Relaxed structures from a DFT study of these cases:
- interstitial P in CuAl2 (I4/mcm)
- a neutral Al vacancy in CuAl2 (I4/mcm)
- P trapped at a vacancy of Al in CuAl2 (I4/mcm)
- a neutral Cu vacancy in CuAl2 (I4/mcm)
- P trapped at a vacancy of Cu in CuAl2 (I4/mcm)
- P migration by the interstitial mechanism in CuAl2 (I4/mcm)

They can include metastable forms, forms that only their symmetry keeps from distorting, and reference structures, such as a clean host or a free molecule. Many lattices were held, and may come from another functional. Learned potentials proposed many of the starting structures, and made any amorphous part.

A supercell (64 Al, 32 Cu and 1 P atoms), relaxed in r2SCAN:
97
Lattice="0 -11.996 0 11.996 0 0 -5.998 -5.998 9.5943" pbc="T T T"
Al 3.987 -11.008 0.011
Al 0.966 -9.938 0.01
Al 11.03 -8.061 0.008
Al 8.008 -6.988 0.011
Al 6.935 -3.966 0.008
Al 5.057 -2.034 0.009
Al 9.883 -5.114 0.065
Al 2.114 -0.886 0.07
Al 1.285 -4.289 0.176
Al 10.695 -1.704 0.186
Cu 0.019 -11.967 1.226
Cu 6.007 -11.994 1.195
Cu 3.002 -8.988 1.195
Cu 8.991 -9.009 1.192
Cu -0.021 -6.031 1.222
Cu 5.986 -6.005 1.192
Cu 3.026 -2.981 1.225
Cu 8.962 -3.022 1.224
Al 3.968 -12.954 2.393
Al 2.042 -11.027 2.393
Al 8.015 -11.017 2.394
Al -0.953 -9.944 2.401
Al 5.049 -9.947 2.389
Al 0.951 -8.051 2.402
Al 6.944 -8.05 2.387
Al 3.978 -6.979 2.394
Al 9.954 -6.969 2.39
Al 8.026 -5.042 2.391
Al 5.051 -3.952 2.4
Al -0.948 -3.946 2.413
Al 0.947 -2.051 2.417
Al 6.944 -2.048 2.403
Al 2.1 -5.098 2.544
Al 9.895 -12.892 2.552
Cu 0.005 -11.986 3.617
Cu 6.002 -12.005 3.58
Cu 2.99 -8.993 3.58
Cu 9.002 -9.004 3.578
Cu -0.001 -6.003 3.613
Cu 5.99 -5.992 3.578
Cu 3.009 -2.995 3.616
Cu 8.991 -3 3.614
Al 3.89 -11.105 4.638
Al 8.108 -6.886 4.629
Al -0.948 -14.044 4.808
Al 5.043 -14.046 4.793
Al 2.018 -12.978 4.814
Al 8.044 -12.959 4.806
Al -2.035 -11.042 4.807
Al 0.949 -9.951 4.793
Al 6.952 -9.95 4.782
Al -0.948 -8.04 4.79
Al 5.044 -8.042 4.782
Al 2.036 -6.952 4.804
Al -2.016 -5.015 4.812
Al 3.952 -5.034 4.804
Al 0.952 -3.948 4.807
Al 6.956 -3.948 4.79
Cu -2.996 -15.002 6.001
Cu 2.999 -14.987 6.002
Cu 0.009 -11.996 6.003
Cu 6.019 -12.026 5.968
Cu -2.962 -9.016 5.967
Cu 2.97 -8.978 5.967
Cu -0.007 -5.996 6
Cu 5.979 -5.962 5.966
Al 4.73 -10.268 6.995
Al 7.278 -7.719 6.986
Al -3.88 -11.114 7.128
Al 3.879 -6.878 7.125
Al -0.947 -15.943 7.194
Al 5.039 -15.933 7.186
Al 6.958 -14.058 7.186
Al 0.947 -14.049 7.194
Al -2.004 -12.991 7.179
Al 3.947 -12.98 7.193
Al 2.016 -11.049 7.193
Al -0.937 -9.956 7.187
Al 0.939 -8.037 7.185
Al -2.013 -6.945 7.192
Al -3.946 -5.013 7.192
Al 2.003 -5.003 7.177
Cu -2.994 -14.998 8.395
Cu 2.993 -14.995 8.393
Cu 0.001 -12.002 8.394
Cu 5.997 -12.036 8.392
Cu -2.963 -8.997 8.393
Cu 2.961 -8.999 8.392
P 5.997 -8.979 8.408
Cu -0.003 -5.995 8.394
Cu 5.998 -5.963 8.394
Al 3.942 -17.011 9.589
Al 0.945 -15.943 9.59
Al -0.947 -14.051 9.59
Al -3.943 -12.981 9.59
Al -2.017 -11.052 9.59
Al 2.012 -6.943 9.59

A supercell (64 Al, 32 Cu and 1 P atoms), relaxed in r2SCAN:
97
Lattice="0 -11.996 0 11.996 0 0 -5.998 -5.998 9.5943" pbc="T T T"
Al 3.992 -11.018 0.003
Al 9.945 -11.041 0.024
Al 0.96 -9.954 0.009
Al 11.041 -8.062 0.002
Al 8.018 -6.991 0.004
Al 1.046 -4.045 0.013
Al 6.955 -3.958 0.007
Al 5.063 -2.044 0.002
Al 8.044 -0.946 0.026
Al 9.889 -5.112 0.071
Al 2.114 -0.892 0.072
Al 10.995 -2.002 0.722
Cu 5.998 -11.998 1.194
Cu 3.001 -8.992 1.186
Cu 8.997 -8.998 1.193
Cu -0.002 -5.989 1.191
Cu 5.989 -6.004 1.184
Cu 2.988 -3.001 1.188
Cu 0.012 -11.925 1.257
Cu 8.923 -3.012 1.256
Al 3.959 -12.96 2.382
Al 2.041 -11.024 2.404
Al 7.956 -10.956 2.386
Al -0.956 -9.923 2.427
Al 5.041 -9.943 2.384
Al 0.951 -8.04 2.378
Al 6.942 -8.042 2.384
Al 3.964 -6.965 2.381
Al 9.959 -6.958 2.382
Al 2.069 -5.07 2.405
Al 8.023 -5.039 2.403
Al 5.041 -3.951 2.375
Al 6.925 -2.044 2.428
Al -0.965 -3.996 2.489
Al 0.997 -2.033 2.489
Al 9.787 -12.782 2.642
Cu -0.005 -11.982 3.639
Cu 5.987 -11.995 3.587
Cu 2.982 -8.988 3.566
Cu 8.994 -8.987 3.587
Cu 0.008 -6.003 3.594
Cu 5.985 -5.979 3.563
Cu 3.004 -3.008 3.592
Cu 8.988 -2.988 3.639
Al 3.894 -11.082 4.642
Al 8.083 -6.89 4.638
Al -0.949 -14.04 4.825
Al 5.034 -14.048 4.779
Al 2.035 -12.965 4.838
Al 8.034 -12.958 4.844
Al -2.033 -11.03 4.845
Al 0.945 -9.945 4.8
Al 6.938 -9.934 4.789
Al -0.945 -8.031 4.778
Al 5.033 -8.029 4.756
Al 2.042 -6.951 4.77
Al -2.03 -5.032 4.839
Al 3.95 -5.041 4.769
Al 0.956 -3.955 4.793
Al 6.95 -3.939 4.797
Cu -2.993 -15 6.02
Cu 3 -15.006 5.988
Cu 0.013 -11.995 6.021
Cu 6.028 -12.04 5.971
Cu -2.949 -9.022 5.969
Cu 2.97 -9.003 5.955
Cu 0.012 -5.998 5.991
Cu 6.003 -5.962 5.951
Al 4.734 -10.349 7.035
Al 7.358 -7.723 7.033
Al 3.861 -6.857 7.064
Al 5.027 -15.989 7.2
Al -0.935 -15.945 7.195
Al 0.951 -14.057 7.194
Al 6.939 -14.091 7.208
Al -2.021 -12.97 7.202
Al 3.946 -13.014 7.198
Al -3.915 -11.076 7.184
Al 2.036 -11.045 7.201
Al -0.9 -9.935 7.208
Al 0.999 -8.024 7.202
Al -1.978 -6.941 7.199
Al -3.948 -5.029 7.199
Al 1.995 -4.993 7.187
P 5.555 -8.545 8.231
Cu -2.995 -15.01 8.399
Cu 3.001 -15.009 8.394
Cu 0.017 -11.998 8.4
Cu 6.005 -12.039 8.388
Cu -2.952 -9.004 8.385
Cu 3.062 -8.978 8.421
Cu 5.981 -6.056 8.42
Cu 0.016 -5.999 8.396
Al 0.951 -15.945 9.575
Al -0.944 -14.052 9.59
Al -3.944 -12.962 9.584
Al -2.033 -11.052 9.581

A supercell (64 Al, 32 Cu and 1 P atoms), relaxed in r2SCAN:
97
Lattice="0 -11.996 0 11.996 0 0 -5.998 -5.998 9.5943" pbc="T T T"
Al 3.95 -11.027 0.019
Al 9.952 -11.043 0.002
Al 0.968 -9.947 0.02
Al 6.948 -9.942 0.004
Al 11.045 -8.069 0.013
Al 5.027 -8.041 0.019
Al 2.044 -6.975 0.016
Al 9.926 -5.07 0.003
Al 0.963 -3.971 0.027
Cu 0 -12.008 1.19
Cu 6.008 -11.975 1.207
Cu 3 -9.003 1.22
Cu 9.002 -8.994 1.187
Cu -0.005 -6.023 1.209
Cu 5.998 -5.958 1.162
Cu 2.986 -3.009 1.185
Cu 8.987 -3.002 1.17
Al 3.975 -13.001 2.26
Al 0.903 -2.096 2.324
Al 9.918 -12.97 2.353
Al 2.03 -11.071 2.387
Al 8.058 -11.046 2.373
Al -0.965 -9.963 2.371
Al 5.063 -9.902 2.401
Al 0.957 -8.071 2.425
Al 6.977 -7.993 2.352
Al 3.934 -6.908 2.354
Al 9.953 -6.946 2.404
Al 2.03 -5.047 2.386
Al 8.071 -5.019 2.353
Al -0.984 -3.975 2.385
Al 5.041 -3.913 2.358
Al 6.966 -2.019 2.389
Cu 6.063 -5.885 3.535
Cu -0.088 -12.035 3.563
Cu 5.96 -11.98 3.607
Cu 2.982 -9.003 3.64
Cu 9.022 -8.968 3.58
Cu -0.003 -6.009 3.597
Cu 2.988 -3.01 3.586
Cu 8.989 -2.989 3.582
Al 3.624 -11.837 4.625
Al 0.846 -10.024 4.735
Al 5.113 -7.72 4.677
Al -1.023 -14.081 4.782
Al 5.109 -14.145 4.797
Al 1.615 -13.314 4.823
Al 8.002 -12.952 4.808
Al -2.089 -11.05 4.778
Al 7.174 -10.019 4.785
Al -0.946 -8.037 4.805
Al 2.07 -6.89 4.787
Al 8.067 -6.922 4.78
Al -2.034 -5.034 4.798
Al 3.998 -5.023 4.776
Al 0.915 -3.993 4.802
Al 7.017 -3.949 4.786
Cu 4.852 -9.96 4.991
Cu 2.983 -15.053 6.001
Cu -3.007 -14.987 6.002
Cu -0.088 -12.012 5.997
Cu 5.932 -11.982 6.01
P 2.877 -9.094 6.006
Cu -2.982 -8.974 6.003
Cu 0.014 -6.022 6.002
Cu 6.04 -5.938 6.001
Al -0.989 -15.982 7.198
Al 5.052 -15.933 7.205
Al 6.952 -14.03 7.198
Al -2.081 -12.971 7.218
Al 3.973 -13.016 7.232
Al 2.009 -11.194 7.204
Al -3.939 -11.063 7.224
Al -0.973 -9.974 7.182
Al 7.002 -7.964 7.195
Al -2.047 -6.937 7.196
Al 3.994 -6.88 7.227
Al 2.028 -5.074 7.212
Al -3.929 -5.026 7.212
Al 0.882 -14.109 7.277
Al 0.849 -8.027 7.262
Al 5.197 -9.927 7.421
Cu 3.001 -9.007 8.336
Cu -3.006 -14.997 8.41
Cu 2.988 -15.013 8.39
Cu -0.03 -12.014 8.387
Cu 6.007 -12.041 8.421
Cu -2.99 -8.992 8.394
Cu -0.02 -5.979 8.414
Cu 6.025 -5.964 8.408
Al 0.963 -9.948 9.543
Al 2.035 -12.96 9.588
Al -2.061 -11.042 9.584
Al -0.936 -8.052 9.575
Al 5.043 -8.046 9.567
Al 2.054 -6.951 9.58
Al -3.942 -6.943 9.592

A supercell (63 Al, 32 Cu and 1 P atoms), relaxed in r2SCAN:
96
Lattice="0 -11.996 0 11.996 0 0 -5.998 -5.998 9.5943" pbc="T T T"
Al 3.965 -11.016 0.005
Al 0.953 -9.944 0.001
Al 5.04 -8.039 0.007
Al 2.048 -6.955 0.018
Al 8.017 -6.964 0.006
Al 9.901 -5.079 0.028
Al 3.958 -5.045 0.019
Al 6.945 -3.953 0.001
Al 11.041 -2.045 0.048
Al 2.079 -0.904 0.028
Cu 0.002 -12.013 1.196
Cu 6 -11.997 1.181
Cu 2.998 -8.983 1.206
Cu 8.993 -9.004 1.182
Cu -0.019 -6.013 1.204
Cu 5.985 -5.996 1.205
Cu 3.015 -2.978 1.206
Cu 9.014 -3.003 1.198
Al 3.96 -12.946 2.385
Al 9.947 -12.947 2.413
Al 2.034 -11.033 2.396
Al 8.037 -11.041 2.374
Al -0.952 -9.954 2.385
Al 5.048 -9.949 2.396
Al 0.942 -8.053 2.404
Al 6.948 -8.048 2.397
Al 9.947 -6.962 2.384
Al 3.944 -6.942 2.414
Al 2.021 -5.018 2.364
Al 8.034 -5.035 2.396
Al -0.946 -3.955 2.433
Al 5.055 -3.942 2.406
Al 0.957 -2.051 2.432
Al 6.955 -2.048 2.386
Cu 0 -11.995 3.603
Cu 6.002 -12.003 3.571
Cu 2.999 -8.998 3.599
Cu 8.998 -9.007 3.571
Cu 0.002 -6.004 3.594
Cu 6 -5.999 3.6
Cu 3.005 -3.001 3.596
Cu 8.996 -3 3.604
Al 3.926 -11.079 4.736
Al 8.081 -6.926 4.735
Al -0.942 -14.053 4.785
Al 5.045 -14.043 4.783
Al 2.033 -12.96 4.809
Al 8.05 -12.952 4.785
Al -2.044 -11.051 4.784
Al 0.942 -9.952 4.791
Al 6.957 -9.96 4.759
Al -0.955 -8.044 4.782
Al 5.037 -8.036 4.785
Al 2.042 -6.944 4.798
Al -2.035 -5.033 4.809
Al 3.946 -5.04 4.8
Al 0.973 -3.972 4.8
Al 6.954 -3.943 4.791
Cu -2.999 -14.993 6.003
Cu 3.006 -14.991 5.998
Cu -0.003 -11.995 6.002
Cu 5.996 -12.003 5.968
Cu -2.997 -9.001 5.967
Cu 2.973 -8.985 5.988
Cu -0.003 -6.005 5.994
Cu 5.985 -5.972 5.989
Al -3.886 -11.111 7.101
Al 4.955 -9.991 7.054
Al 6.992 -7.956 7.053
Al -0.949 -15.943 7.191
Al 5.06 -15.925 7.202
Al 0.948 -14.045 7.192
Al 6.96 -14.008 7.201
Al -2.003 -12.992 7.199
Al 3.966 -12.935 7.176
Al 2.031 -11.041 7.197
Al -0.988 -9.959 7.199
Al 0.93 -8.059 7.2
Al -2.061 -6.967 7.174
Al 3.936 -6.936 7.215
Al -3.955 -5.031 7.197
Al 2.038 -5.037 7.195
Cu -3 -14.995 8.4
Cu 3.006 -14.977 8.388
Cu -0.001 -11.995 8.4
Cu 6.019 -11.915 8.405
Cu -3.078 -9.018 8.403
Cu 3.003 -8.999 8.393
Cu -0.018 -6.007 8.384
Cu 5.998 -6.005 8.392
P -5.336 -9.658 8.799
Al 3.948 -17.039 9.584
Al 0.945 -15.942 9.576
Al 5.049 -14.023 9.586
Al -0.972 -8.049 9.585
Al 2.042 -6.949 9.583

A supercell (63 Al, 32 Cu and 1 P atoms), relaxed in r2SCAN:
96
Lattice="0 -11.996 0 11.996 0 0 -5.998 -5.998 9.5943" pbc="T T T"
Al 9.951 -11.055 0
Al 0.961 -9.97 -0.001
Al 6.964 -9.965 -0.001
Al 5.054 -8.055 0
Al 11.062 -8.037 0.001
Al 2.078 -6.992 0.001
Al 8.035 -6.974 0
Al 3.992 -5.079 -0.001
Al 9.894 -5.081 -0.001
Al 6.969 -3.962 0
Al 11.202 -2.207 -0.001
Al 2.08 -0.899 0
Cu 0 -12.034 1.193
Cu 5.998 -12.015 1.198
Cu 3.008 -9.012 1.199
Cu 9.013 -9 1.201
Cu 0.003 -5.953 1.189
Cu 6.011 -6.009 1.2
Cu 2.955 -3.007 1.187
Cu 9.036 -3.003 1.192
Al 3.953 -12.961 2.4
Al 9.969 -12.969 2.384
Al 8.048 -11.051 2.391
Al 2.04 -11.046 2.403
Al 5.05 -9.956 2.399
Al -0.938 -9.949 2.393
Al 6.953 -8.052 2.4
Al 0.953 -8.033 2.39
Al 3.95 -6.953 2.392
Al 9.959 -6.953 2.402
Al 2.032 -5.034 2.382
Al 8.044 -5.041 2.404
Al 5.034 -3.954 2.389
Al 6.949 -2.062 2.392
Al -0.973 -3.945 2.465
Al 0.945 -2.027 2.464
Cu -0.007 -11.981 3.606
Cu 6.001 -12.001 3.597
Cu 2.994 -8.997 3.588
Cu 8.998 -9.003 3.597
Cu 0.005 -5.993 3.595
Cu 5.993 -5.998 3.589
Cu 2.992 -3.007 3.593
Cu 8.981 -2.992 3.605
Al -0.957 -14.038 4.803
Al 5.041 -14.04 4.797
Al 2.049 -12.942 4.812
Al 8.046 -12.945 4.799
Al -2.051 -11.048 4.799
Al 3.943 -11.049 4.781
Al 6.949 -9.952 4.791
Al 0.945 -9.944 4.797
Al -0.957 -8.042 4.797
Al 5.038 -8.041 4.791
Al 2.049 -6.948 4.795
Al 8.046 -6.943 4.78
Al -2.056 -5.049 4.813
Al 3.946 -5.05 4.795
Al 0.954 -3.953 4.803
Al 6.943 -3.946 4.797
Cu -3.001 -14.992 6.005
Cu 3.001 -15 5.996
Cu -0.002 -11.993 6.005
Cu 6.004 -11.991 6
Cu -3.007 -9.004 5.998
Cu 2.983 -8.992 5.988
Cu 0.004 -6.001 5.996
Cu 5.989 -5.984 5.988
Al 5.023 -9.944 7.129
Al 6.942 -8.025 7.127
Al -0.947 -15.952 7.193
Al 5.06 -15.948 7.201
Al 0.958 -14.049 7.194
Al 6.951 -14.032 7.205
Al 3.962 -12.952 7.193
Al -2.046 -12.95 7.201
Al -3.965 -11.031 7.212
Al 2.047 -11.04 7.191
Al -0.966 -9.952 7.204
Al 0.95 -8.061 7.2
Al -2.046 -6.962 7.191
Al 3.971 -6.972 7.21
Al 2.052 -5.052 7.202
Al -3.958 -5.047 7.189
Cu -2.99 -15.01 8.393
Cu 3.016 -14.997 8.395
Cu 0.013 -12.007 8.394
Cu 6.004 -11.954 8.407
Cu -3.046 -9.002 8.405
Cu 3.035 -9 8.4
Cu 0.001 -6.016 8.392
Cu 6 -6.038 8.401
Al -2.025 -17.034 9.593
P -5.021 -9.976 9.591
Al -0.962 -8.066 9.592
Al 2.056 -6.953 9.593

A supercell (64 Al, 31 Cu and 1 P atoms), relaxed in r2SCAN:
96
Lattice="0 -11.996 0 11.996 0 0 -5.998 -5.998 9.5943" pbc="T T T"
Al 3.959 -11.036 0.005
Al 0.973 -9.953 0.002
Al 8.039 -6.967 0
Al 3.961 -5.026 0.001
Al 11.024 -2.04 0.002
Al 8.038 -0.956 0.005
Al 2.061 -0.939 -0.001
Cu 0.001 -11.996 1.198
Cu 5.998 -11.994 1.2
Cu 2.99 -8.987 1.2
Cu 9 -8.994 1.2
P 0.001 -5.998 1.199
Cu 6 -5.997 1.201
Cu 2.997 -3.001 1.201
Cu 9.006 -3.006 1.199
Al 3.961 -12.941 2.406
Al 9.943 -12.945 2.4
Al 2.053 -11.045 2.4
Al 8.035 -11.05 2.405
Al -0.971 -9.958 2.398
Al 5.04 -9.955 2.395
Al 0.968 -8.127 2.45
Al 6.939 -8.058 2.4
Al 3.957 -6.97 2.397
Al 8.04 -5.024 2.397
Al -0.97 -3.871 2.449
Al 5.058 -3.937 2.401
Al 0.971 -2.039 2.399
Al 6.955 -2.038 2.394
Al 9.87 -6.979 2.455
Al 2.124 -5.017 2.454
Cu 0 -11.996 3.597
Cu 5.998 -11.995 3.601
Cu 3.021 -9.009 3.61
Cu 8.979 -9.024 3.607
Cu -0.003 -6.001 3.564
Cu 5.998 -5.998 3.596
Cu 3.018 -2.973 3.61
Cu 8.973 -2.983 3.608
Al -0.957 -14.037 4.808
Al 5.045 -14.026 4.815
Al 2.043 -12.943 4.803
Al 8.037 -12.941 4.801
Al -2.041 -11.048 4.804
Al 3.96 -11.048 4.803
Al 0.958 -9.955 4.808
Al 6.953 -9.963 4.815
Al -0.948 -8.049 4.784
Al 5.055 -8.042 4.796
Al 8.037 -6.96 4.809
Al 2.051 -6.935 4.789
Al -2.053 -5.059 4.789
Al 3.959 -5.036 4.81
Al 6.941 -3.953 4.795
Al 0.948 -3.949 4.783
Cu -3.006 -15.001 5.995
Cu 2.993 -14.987 5.997
Cu 0.001 -11.996 5.997
Cu 6 -11.994 6.003
Cu -2.992 -9.003 5.997
Cu 3.006 -8.988 5.998
Cu -0.001 -5.998 5.991
Cu 5.999 -5.997 5.997
Al -0.947 -15.954 7.191
Al 5.039 -15.953 7.183
Al 0.948 -14.038 7.192
Al 6.937 -14.045 7.205
Al -2.04 -12.952 7.185
Al 3.951 -12.943 7.211
Al -3.946 -11.046 7.21
Al 2.043 -11.038 7.185
Al -0.947 -9.953 7.191
Al 5.061 -9.941 7.203
Al 0.946 -8.035 7.192
Al 6.961 -8.036 7.185
Al -2.031 -6.951 7.179
Al 3.954 -6.939 7.198
Al -3.952 -5.054 7.198
Al 2.031 -5.043 7.179
Cu -2.985 -15.016 8.384
Cu 2.975 -15.012 8.384
Cu 0.002 -11.994 8.397
Cu 6.002 -11.991 8.431
Cu -2.97 -8.977 8.387
Cu 2.985 -8.971 8.385
Cu 0 -5.996 8.394
Cu 6 -5.996 8.398
Al 5.019 -14.119 9.54
Al -3.867 -12.963 9.545
Al 3.871 -11.025 9.543
Al -5.016 -9.869 9.541
Al 3.939 -17.053 9.592
Al 0.947 -15.955 9.588
Al -0.949 -14.048 9.593
Al 0.951 -9.942 9.593
Al -0.944 -8.034 9.59
